Relaxed point defects in InP (F-43m)

Each is one defect in a periodic cell, named by the atoms that it adds and removes. Nearby atoms may have rearranged, and its site needn't be the most stable one. Unless it was free, the lattice is the bulk crystal's, which may come from another functional.

Nb in place of one In atom (In26NbP27, charge +2), relaxed in r2SCAN+rVV10:
54
Lattice="-8.8286 0 8.8286 0 8.8286 8.8286 -8.8286 8.8286 0" pbc="T T T"
In -5.856 5.865 0.041
In -2.967 2.973 0.058
In -5.884 2.958 2.948
In -2.968 0.052 2.969
In -0.053 2.974 2.963
In -8.79 5.862 2.974
In -2.955 5.891 2.954
In -5.865 8.801 2.963
P -4.412 4.408 4.417
P -7.361 7.364 4.426
P -10.291 10.292 4.43
In -5.857 0.053 5.858
In -8.776 2.971 5.867
In -2.943 2.956 5.883
In -11.762 5.903 5.896
In -5.876 5.89 5.872
In -0.041 5.866 5.855
In -8.825 8.83 5.905
In -2.967 8.798 5.865
In -5.902 11.772 5.9
P -7.36 4.435 7.361
P -10.296 7.359 7.36
P -4.429 7.363 7.362
P -13.224 10.292 7.363
P -7.358 10.298 7.36
P -10.289 13.229 7.365
In -5.862 2.973 8.772
In -8.828 5.911 8.829
In -2.973 5.864 8.783
In -11.751 8.83 8.83
In -5.906 8.831 8.827
In -8.827 11.755 8.829
Nb -8.82 17.597 8.838
P -16.281 10.234 10.198
P -10.296 4.436 10.297
P -13.228 7.365 10.297
P -7.359 7.36 10.299
P -10.297 10.299 10.298
P -4.432 10.292 10.298
P -13.249 13.237 10.311
P -7.364 13.23 10.293
P -10.268 16.234 10.259
In -5.896 5.902 11.759
In -8.831 8.832 11.751
In -11.758 11.771 11.755
P -10.295 7.365 13.231
P -13.242 10.333 13.244
P -7.362 10.292 13.229
P -16.173 13.238 13.235
P -13.242 16.175 13.242
P -10.315 13.234 13.253
P -13.234 13.236 16.173
P -16.221 16.237 16.223
P -10.193 10.216 16.303

Nb in place of one In atom (In26NbP27, atomic moments summing to 1.6 μB), relaxed in r2SCAN+rVV10:
54
Lattice="-8.8286 0 8.8286 0 8.8286 8.8286 -8.8286 8.8286 0" pbc="T T T"
In -2.934 2.941 0.007
In -2.94 0.008 2.94
In -5.883 2.951 2.946
In -8.827 5.884 2.948
P -4.413 4.418 4.416
P -7.355 7.359 4.416
P -10.299 10.301 4.417
In -5.886 0.007 5.888
In -8.824 2.941 5.895
In -2.944 2.95 5.883
In -11.769 5.892 5.887
In -5.885 5.894 5.884
In -8.83 8.834 5.885
In -5.891 11.776 5.89
P -7.356 4.422 7.356
P -10.298 7.359 7.359
P -4.417 7.361 7.356
P -13.238 10.301 7.357
P -7.358 10.299 7.359
P -10.299 13.239 7.357
In -5.895 2.942 8.821
In -14.708 5.886 8.832
In -8.828 5.893 8.828
In -2.948 5.887 8.823
In -11.772 8.835 8.828
In -5.886 8.835 8.829
In -8.829 11.776 8.829
Nb -8.824 17.612 8.833
P -16.235 10.258 10.249
P -10.299 4.422 10.302
P -13.239 7.36 10.303
P -7.358 7.36 10.3
P -10.298 10.298 10.3
P -4.417 10.301 10.302
P -13.249 13.237 10.299
P -7.355 13.239 10.302
P -10.273 16.21 10.271
In -8.833 2.943 11.763
In -11.771 5.893 11.773
In -5.888 5.893 11.768
In -14.715 8.839 11.77
In -8.828 8.836 11.773
In -11.769 11.777 11.765
P -10.301 7.361 13.243
P -13.241 10.316 13.244
P -7.355 10.302 13.242
P -16.183 13.237 13.239
P -10.303 13.235 13.249
P -13.242 16.188 13.243
In -8.832 5.887 14.709
In -11.769 8.839 14.718
P -10.246 10.254 16.242
P -13.235 13.236 16.185
P -16.212 16.211 16.214

Nb in place of one In atom (In26NbP27, charge -2, atomic moments summing to 1.4 μB), relaxed in r2SCAN+rVV10:
54
Lattice="-8.8286 0 8.8286 0 8.8286 8.8286 -8.8286 8.8286 0" pbc="T T T"
In -5.882 8.832 2.949
In -8.809 11.771 2.961
P -4.412 4.408 4.416
P -7.359 7.343 4.408
P -10.31 10.285 4.389
In -5.887 5.889 5.893
In -8.83 8.838 5.867
In -2.944 8.824 5.882
In -11.786 11.735 5.876
In -8.802 14.732 5.943
P -13.275 10.284 7.347
P -10.312 13.211 7.343
P -7.356 4.403 7.357
P -4.399 7.339 7.367
P -10.304 7.36 7.354
P -7.348 10.293 7.356
Nb -8.842 0.175 8.816
In -8.831 5.885 8.825
In -11.794 8.837 8.825
In -5.863 8.835 8.834
In -8.825 11.78 8.831
In -2.964 11.773 8.809
In -5.943 14.729 8.803
In -14.706 11.765 8.854
In -11.707 14.731 8.859
P -10.092 16.254 10.107
P -10.3 4.404 10.301
P -13.256 7.343 10.295
P -7.354 7.357 10.302
P -16.186 10.272 10.312
P -10.304 10.293 10.305
P -4.378 10.278 10.316
P -7.336 13.209 10.321
P -13.237 13.264 10.305
In -8.849 14.73 11.719
In -11.666 17.529 11.681
In -11.769 5.89 11.765
In -8.824 8.837 11.79
In -5.868 11.729 11.785
In -11.779 11.781 11.78
In -14.688 14.737 11.797
P -13.238 10.301 13.247
P -10.315 13.271 13.232
P -13.245 16.258 13.242
P -10.292 7.34 13.252
P -7.342 10.28 13.273
P -16.175 13.265 13.252
In -14.703 11.78 14.708
In -8.845 11.78 14.683
In -11.8 14.739 14.687
In -14.813 17.53 14.814
P -10.319 10.306 16.154
P -13.249 13.267 16.176
P -16.384 16.253 16.389

Nb in place of one In atom (In26NbP27, charge -4), relaxed in r2SCAN+rVV10:
54
Lattice="-8.8286 0 8.8286 0 8.8286 8.8286 -8.8286 8.8286 0" pbc="T T T"
P -4.41 4.393 4.419
P -7.341 7.34 4.415
P -10.313 10.283 4.381
In -5.881 5.878 5.911
In -8.83 8.834 5.854
In -2.945 8.771 5.877
In -11.779 11.723 5.891
P -13.293 10.277 7.346
P -10.319 13.219 7.341
P -7.345 4.38 7.368
P -4.383 7.309 7.393
P -10.306 7.351 7.353
P -7.346 10.292 7.353
Nb -8.929 0.267 8.738
In -8.83 5.867 8.826
In -11.808 8.836 8.824
In -5.852 8.833 8.828
In -8.825 11.795 8.831
In -14.722 11.714 8.919
In -11.65 14.758 8.935
P -9.987 16.336 10.06
P -10.29 4.383 10.313
P -13.254 7.345 10.309
P -7.35 7.35 10.304
P -16.251 10.174 10.251
P -10.306 10.292 10.307
P -4.359 10.269 10.31
P -7.325 13.212 10.327
P -13.236 13.261 10.297
In -8.856 14.765 11.705
In -11.622 17.485 11.651
In -11.759 5.881 11.766
In -8.829 8.833 11.799
In -14.723 8.866 11.77
In -17.575 11.722 11.779
In -5.868 11.708 11.779
In -11.789 11.781 11.791
In -14.667 14.728 11.812
P -10.319 13.292 13.208
P -13.25 16.294 13.234
P -10.268 7.307 13.262
P -13.227 10.289 13.256
P -7.344 10.273 13.284
P -16.176 13.263 13.252
In -14.689 11.78 14.698
In -8.863 11.795 14.665
In -11.818 14.744 14.666
In -17.564 14.753 14.824
In -14.848 17.481 14.854
P -10.397 10.349 16.076
P -13.273 13.293 16.172
P -16.451 16.34 16.487
In -11.81 11.793 17.614
In -14.792 14.776 17.612

Nb in place of one In atom (In26NbP27, charge -3, atomic moments summing to 0.7 μB), loosely relaxed in r2SCAN+rVV10:
54
Lattice="-8.8286 0 8.8286 0 8.8286 8.8286 -8.8286 8.8286 0" pbc="T T T"
In -5.91 8.846 2.948
P -4.403 4.415 4.411
P -7.353 7.335 4.41
P -10.308 10.29 4.378
In -8.826 8.842 5.85
In -5.868 5.902 5.904
In -2.95 8.826 5.885
In -11.774 11.74 5.874
In -8.8 14.725 5.938
P -10.307 7.367 7.347
P -13.284 10.3 7.341
P -7.341 10.291 7.349
P -10.315 13.221 7.343
P -7.342 4.409 7.355
P -4.373 7.335 7.384
Nb -8.817 0.203 8.739
In -8.824 5.892 8.815
In -11.802 8.849 8.815
In -5.844 8.841 8.829
In -8.815 11.791 8.82
In -5.951 14.734 8.806
In -14.711 11.763 8.893
In -11.646 14.782 8.924
P -9.963 16.336 10.051
P -10.294 4.41 10.294
P -13.263 7.356 10.294
P -7.352 7.369 10.3
P -16.217 10.243 10.28
P -10.305 10.305 10.296
P -4.351 10.278 10.307
P -7.329 13.208 10.328
P -13.227 13.282 10.29
In -11.61 17.499 11.634
In -8.87 14.753 11.708
In -11.765 5.899 11.754
In -8.824 8.853 11.788
In -5.848 11.725 11.775
In -17.62 11.758 11.775
In -11.79 11.795 11.773
In -14.672 14.746 11.793
P -10.289 7.345 13.249
P -13.238 10.303 13.235
P -16.172 13.271 13.239
P -10.325 13.282 13.22
P -13.23 16.287 13.216
P -7.338 10.295 13.27
In -14.7 11.784 14.698
In -8.854 11.803 14.677
In -11.811 14.752 14.671
In -14.8 17.531 14.8
P -10.328 10.321 16.132
P -13.258 13.284 16.169
P -16.364 16.257 16.361
In -11.79 11.783 17.614

Nb in place of one In atom (In26NbP27, charge -1, atomic moments summing to 2.1 μB), relaxed in r2SCAN+rVV10:
54
Lattice="-8.8286 0 8.8286 0 8.8286 8.8286 -8.8286 8.8286 0" pbc="T T T"
In -5.882 2.94 2.941
In -5.878 8.835 2.957
P -4.413 4.411 4.416
P -7.352 7.35 4.418
P -10.3 10.298 4.413
In -5.889 5.884 5.893
In -8.825 8.833 5.881
In -11.774 11.769 5.888
P -7.358 4.398 7.358
P -10.299 7.357 7.36
P -4.41 7.351 7.356
P -13.251 10.296 7.359
P -7.355 10.303 7.358
P -10.303 13.245 7.354
Nb -8.842 0.07 8.816
In -8.83 5.88 8.827
In -11.78 8.833 8.833
In -5.879 8.833 8.825
In -8.828 11.786 8.83
In -11.749 14.74 8.847
In -14.726 11.755 8.854
P -10.212 16.244 10.228
P -10.296 4.398 10.301
P -13.244 7.353 10.306
P -7.358 7.356 10.299
P -16.199 10.229 10.293
P -10.301 10.303 10.3
P -4.405 10.295 10.301
P -13.242 13.244 10.298
P -7.351 13.243 10.307
In -11.74 17.632 11.745
In -11.767 5.884 11.765
In -8.833 8.833 11.775
In -17.633 11.756 11.767
In -11.776 11.778 11.779
In -14.711 14.714 11.774
In -8.84 14.735 11.758
P -10.299 7.348 13.242
P -13.238 10.308 13.247
P -7.353 10.295 13.246
P -16.184 13.244 13.245
P -10.303 13.246 13.242
P -13.242 16.195 13.243
In -11.778 8.83 14.702
In -14.705 11.778 14.71
In -8.847 11.765 14.709
In -17.638 14.739 14.735
In -11.774 14.713 14.711
In -14.744 17.632 14.743
P -10.302 10.26 16.176
P -13.241 13.245 16.185
P -16.26 16.244 16.273
In -11.768 11.763 17.635
In -14.729 14.735 17.645

Nb in place of one In atom (In26NbP27, charge +1, atomic moments summing to 0.8 μB), relaxed in r2SCAN+rVV10:
54
Lattice="-8.8286 0 8.8286 0 8.8286 8.8286 -8.8286 8.8286 0" pbc="T T T"
In -2.938 2.95 0.035
In -5.853 5.864 0.027
In -5.881 8.823 2.949
In -2.956 0.034 2.956
In -5.889 2.954 2.951
In -0.03 2.959 2.954
In -8.809 5.884 2.95
In -2.947 5.893 2.952
P -4.412 4.413 4.416
P -7.361 7.364 4.418
P -10.292 10.294 4.425
In -5.875 0.034 5.874
In -8.801 2.957 5.876
In -2.94 2.954 5.878
In -11.766 5.897 5.893
In -5.883 5.891 5.875
In -0.021 5.884 5.877
In -8.826 8.832 5.899
In -2.946 8.821 5.88
In -5.89 11.774 5.899
P -7.362 4.429 7.354
P -10.298 7.359 7.36
P -4.426 7.362 7.353
P -13.231 10.3 7.356
P -7.355 10.299 7.362
P -10.295 13.235 7.36
In -5.889 2.952 8.795
In -8.829 5.902 8.828
In -2.973 5.868 8.8
In -11.763 8.834 8.827
In -5.892 8.833 8.829
In -8.828 11.766 8.828
Nb -8.821 17.598 8.834
P -16.255 10.25 10.218
P -10.299 16.222 10.244
P -10.295 4.431 10.304
P -13.23 7.363 10.304
P -7.357 7.36 10.298
P -10.299 10.3 10.297
P -4.426 10.3 10.304
P -13.258 13.231 10.3
P -7.361 13.234 10.299
In -5.891 5.897 11.762
In -8.831 8.832 11.758
In -11.767 11.774 11.756
P -10.294 7.363 13.239
P -13.24 10.321 13.244
P -7.364 10.295 13.234
P -16.175 13.241 13.244
P -10.31 13.24 13.243
P -13.243 16.182 13.245
P -13.223 13.228 16.184
P -16.189 16.216 16.242
P -10.225 10.239 16.279

Nb in place of one In atom (In26NbP27, charge +2), relaxed in HSE06:
54
Lattice="-8.8286 0 8.8286 0 8.8286 8.8286 -8.8286 8.8286 0" pbc="T T T"
In -5.863 5.871 0.043
In -2.96 2.967 0.055
In -5.884 2.955 2.947
In -2.95 5.891 2.95
In -2.967 0.057 2.967
In -0.051 2.967 2.958
In -8.79 5.87 2.966
In -5.874 8.803 2.954
P -4.412 4.413 4.416
P -7.359 7.364 4.423
P -10.29 10.293 4.43
In -5.86 0.057 5.86
In -8.778 2.964 5.873
In -2.944 2.954 5.882
In -11.762 5.899 5.896
In -5.88 5.889 5.878
In -0.043 5.872 5.862
In -8.824 8.83 5.904
In -2.956 8.8 5.874
In -5.898 11.77 5.897
P -7.364 4.431 7.364
P -10.299 7.359 7.358
P -4.425 7.365 7.36
P -13.224 10.293 7.365
P -7.357 10.3 7.358
P -10.291 13.231 7.364
In -5.869 2.967 8.773
In -8.829 5.912 8.828
In -2.966 5.87 8.782
In -11.752 8.83 8.832
In -5.905 8.831 8.825
In -8.828 11.757 8.829
Nb -8.819 17.59 8.837
P -16.296 10.223 10.182
P -10.293 4.431 10.295
P -13.233 7.366 10.299
P -7.357 7.359 10.3
P -10.299 10.301 10.3
P -4.43 10.293 10.294
P -13.246 13.237 10.303
P -7.363 13.232 10.296
P -10.261 16.25 10.251
In -5.894 5.899 11.761
In -8.832 8.831 11.752
In -11.761 11.769 11.759
P -10.297 7.366 13.234
P -13.242 10.316 13.245
P -7.365 10.293 13.229
P -16.18 13.239 13.239
P -10.306 13.235 13.25
P -13.241 16.18 13.244
P -13.238 13.237 16.182
P -16.229 16.251 16.229
P -10.177 10.204 16.318

Nb in place of one In atom (In26NbP27, charge +1, atomic moments summing to 0.8 μB), relaxed in HSE06:
54
Lattice="-8.8286 0 8.8286 0 8.8286 8.8286 -8.8286 8.8286 0" pbc="T T T"
In -2.931 2.943 0.031
In -5.858 5.87 0.025
In -0.025 2.953 2.946
In -8.814 5.889 2.943
In -5.884 8.826 2.944
In -2.954 0.034 2.953
In -5.891 2.952 2.951
In -2.943 5.894 2.953
P -4.414 4.415 4.415
P -7.361 7.365 4.411
P -10.29 10.295 4.421
In -5.876 0.032 5.877
In -8.807 2.95 5.884
In -2.939 2.952 5.878
In -11.767 5.894 5.893
In -5.887 5.894 5.876
In -0.018 5.889 5.883
In -8.825 8.831 5.896
In -2.943 8.824 5.886
In -5.887 11.774 5.897
P -7.362 4.426 7.354
P -10.299 7.359 7.359
P -4.423 7.363 7.352
P -13.233 10.302 7.356
P -7.355 10.3 7.359
P -10.294 13.238 7.36
In -5.894 2.947 8.798
In -8.829 5.9 8.828
In -2.968 5.873 8.801
In -11.766 8.833 8.828
In -5.891 8.834 8.829
In -8.827 11.768 8.829
Nb -8.82 17.595 8.835
P -16.256 10.24 10.21
P -10.297 16.233 10.238
P -10.294 4.427 10.304
P -13.233 7.362 10.306
P -7.356 7.36 10.299
P -10.3 10.3 10.298
P -4.424 10.302 10.303
P -13.256 13.232 10.294
P -7.359 13.24 10.299
In -5.891 5.894 11.764
In -8.831 8.833 11.76
In -11.77 11.774 11.759
P -10.294 7.366 13.246
P -13.24 10.312 13.244
P -7.365 10.296 13.24
P -16.181 13.239 13.246
P -10.305 13.24 13.242
P -13.243 16.185 13.244
P -13.225 13.229 16.192
P -16.192 16.226 16.247
P -10.223 10.227 16.286

Nb in place of one In atom (In26NbP27, charge -1, atomic moments summing to 2.1 μB), relaxed in HSE06:
54
Lattice="-8.8286 0 8.8286 0 8.8286 8.8286 -8.8286 8.8286 0" pbc="T T T"
P -4.412 4.407 4.416
P -7.353 7.351 4.418
P -10.302 10.297 4.41
In -5.891 5.882 5.893
In -8.827 8.833 5.88
In -11.768 11.771 5.891
P -7.357 4.394 7.36
P -4.412 7.348 7.358
P -10.3 7.355 7.359
P -13.25 10.297 7.355
P -7.354 10.304 7.357
P -10.3 13.252 7.356
Nb -8.844 0.074 8.815
In -8.83 5.877 8.827
In -11.78 8.833 8.832
In -5.878 8.834 8.826
In -8.827 11.789 8.83
In -14.729 11.748 8.858
In -11.744 14.746 8.852
P -10.217 16.241 10.233
P -10.297 4.394 10.301
P -13.241 7.35 10.306
P -7.356 7.353 10.298
P -16.194 10.23 10.297
P -10.301 10.304 10.302
P -4.405 10.296 10.304
P -13.242 13.245 10.29
P -7.352 13.25 10.305
In -11.738 17.629 11.741
In -11.764 5.882 11.765
In -14.711 8.834 11.778
In -8.83 8.833 11.776
In -17.63 11.75 11.762
In -11.779 11.781 11.782
In -5.888 11.769 11.768
In -14.709 14.713 11.776
In -8.844 14.743 11.753
P -10.298 7.349 13.243
P -13.239 10.299 13.246
P -7.352 10.295 13.249
P -16.191 13.244 13.244
P -10.295 13.248 13.242
P -13.242 16.202 13.244
In -11.775 8.829 14.708
In -14.702 11.781 14.709
In -8.851 11.76 14.715
In -17.633 14.745 14.738
In -11.776 14.711 14.71
In -14.746 17.629 14.746
P -10.31 10.264 16.169
P -13.242 13.248 16.195
P -16.257 16.242 16.267
In -11.765 11.758 17.632
In -14.736 14.745 17.641

Nb in place of one In atom (In26NbP27, charge -2, atomic moments summing to 1.4 μB), relaxed in HSE06:
54
Lattice="-8.8286 0 8.8286 0 8.8286 8.8286 -8.8286 8.8286 0" pbc="T T T"
P -4.412 4.403 4.417
P -7.36 7.341 4.403
P -10.308 10.286 4.385
In -5.886 5.891 5.892
In -8.83 8.837 5.864
In -11.782 11.732 5.878
In -8.797 14.738 5.949
P -13.278 10.285 7.348
P -10.313 13.216 7.343
P -7.354 4.403 7.356
P -4.395 7.339 7.368
P -10.304 7.361 7.354
P -7.349 10.293 7.356
Nb -8.843 0.167 8.813
In -8.831 5.883 8.826
In -11.796 8.837 8.825
In -5.86 8.835 8.834
In -8.825 11.784 8.831
In -5.949 14.736 8.798
In -14.713 11.76 8.858
In -11.701 14.738 8.866
P -10.099 16.256 10.113
P -10.302 4.403 10.303
P -13.259 7.343 10.295
P -7.354 7.357 10.302
P -16.189 10.271 10.307
P -10.303 10.294 10.305
P -4.376 10.278 10.316
P -7.336 13.215 10.322
P -13.237 13.263 10.298
In -8.855 14.737 11.712
In -11.667 17.528 11.682
In -11.77 5.891 11.766
In -14.72 8.837 11.769
In -8.824 8.836 11.792
In -5.871 11.727 11.783
In -17.632 11.766 11.781
In -11.779 11.785 11.781
In -14.69 14.733 11.795
P -13.238 10.297 13.246
P -10.305 13.27 13.234
P -13.245 16.252 13.242
P -10.291 7.339 13.256
P -7.343 10.28 13.276
P -16.183 13.264 13.252
In -11.765 8.829 14.717
In -14.702 11.784 14.708
In -8.849 11.773 14.693
In -11.798 14.735 14.688
In -14.811 17.53 14.813
P -10.318 10.305 16.157
P -13.248 13.268 16.185
P -16.378 16.254 16.382
In -11.786 11.768 17.634

Nb in place of one In atom (In26NbP27, charge -4), relaxed in HSE06:
54
Lattice="-8.8286 0 8.8286 0 8.8286 8.8286 -8.8286 8.8286 0" pbc="T T T"
P -4.407 4.389 4.421
P -7.344 7.338 4.405
P -10.315 10.282 4.38
In -5.88 5.882 5.906
In -8.828 8.834 5.85
In -2.933 8.777 5.889
In -11.771 11.724 5.897
P -13.291 10.279 7.345
P -10.315 13.229 7.346
P -7.341 4.383 7.367
P -4.381 7.308 7.393
P -10.305 7.356 7.353
P -7.348 10.29 7.357
Nb -8.935 0.254 8.728
In -8.831 5.867 8.827
In -11.812 8.835 8.826
In -5.848 8.833 8.83
In -8.823 11.8 8.833
In -14.73 11.705 8.92
In -11.647 14.763 8.94
P -9.991 16.338 10.063
P -16.263 10.163 10.239
P -10.292 4.384 10.317
P -13.263 7.342 10.308
P -7.349 7.352 10.304
P -10.302 10.29 10.303
P -4.36 10.27 10.318
P -7.326 13.225 10.326
P -13.241 13.258 10.289
In -8.87 14.768 11.701
In -11.622 17.484 11.652
In -11.761 5.885 11.769
In -8.828 8.833 11.802
In -14.73 8.874 11.763
In -17.574 11.712 11.769
In -5.873 11.714 11.776
In -11.788 11.784 11.79
In -14.669 14.723 11.811
P -16.184 13.259 13.245
P -10.317 13.286 13.219
P -13.253 16.294 13.233
P -10.267 7.307 13.266
P -13.224 10.289 13.259
P -7.337 10.271 13.284
In -14.691 11.783 14.699
In -8.858 11.789 14.671
In -11.818 14.743 14.667
In -17.557 14.757 14.828
In -14.847 17.482 14.856
P -10.388 10.354 16.084
P -13.265 13.287 16.176
P -16.446 16.339 16.481
In -11.805 11.787 17.618
In -14.796 14.777 17.601

Nb in place of one In atom (In26NbP27, charge -3, atomic moments summing to 0.6 μB), relaxed in HSE06:
54
Lattice="-8.8286 0 8.8286 0 8.8286 8.8286 -8.8286 8.8286 0" pbc="T T T"
In -5.916 8.852 2.94
P -4.403 4.408 4.413
P -7.355 7.336 4.404
P -10.309 10.289 4.376
In -8.825 8.844 5.847
In -5.869 5.903 5.899
In -2.943 8.829 5.894
In -11.767 11.74 5.879
In -8.792 14.732 5.943
P -10.304 7.369 7.345
P -13.282 10.301 7.34
P -10.313 13.231 7.347
P -7.339 4.411 7.354
P -4.373 7.33 7.384
P -7.343 10.294 7.351
Nb -8.821 0.195 8.735
In -8.825 5.89 8.817
In -11.802 8.849 8.815
In -5.84 8.842 8.826
In -8.817 11.796 8.822
In -5.955 14.742 8.799
In -14.722 11.753 8.894
In -11.644 14.787 8.931
P -9.971 16.341 10.054
P -10.296 4.407 10.297
P -13.262 7.356 10.295
P -7.346 7.368 10.295
P -16.227 10.236 10.276
P -10.304 10.305 10.297
P -4.352 10.278 10.311
P -7.333 13.22 10.325
P -13.233 13.278 10.28
In -11.612 17.5 11.636
In -8.881 14.76 11.702
In -11.766 5.899 11.757
In -8.822 8.849 11.788
In -5.855 11.728 11.768
In -17.616 11.752 11.771
In -11.789 11.8 11.774
In -14.673 14.741 11.791
P -13.234 10.3 13.235
P -16.176 13.27 13.237
P -10.314 13.276 13.228
P -13.231 16.284 13.218
P -10.289 7.346 13.251
P -7.338 10.295 13.267
In -14.697 11.786 14.697
In -8.853 11.793 14.688
In -11.807 14.747 14.672
In -14.8 17.535 14.798
P -10.326 10.32 16.139
P -13.255 13.283 16.174
P -16.36 16.26 16.355
In -11.788 11.777 17.614
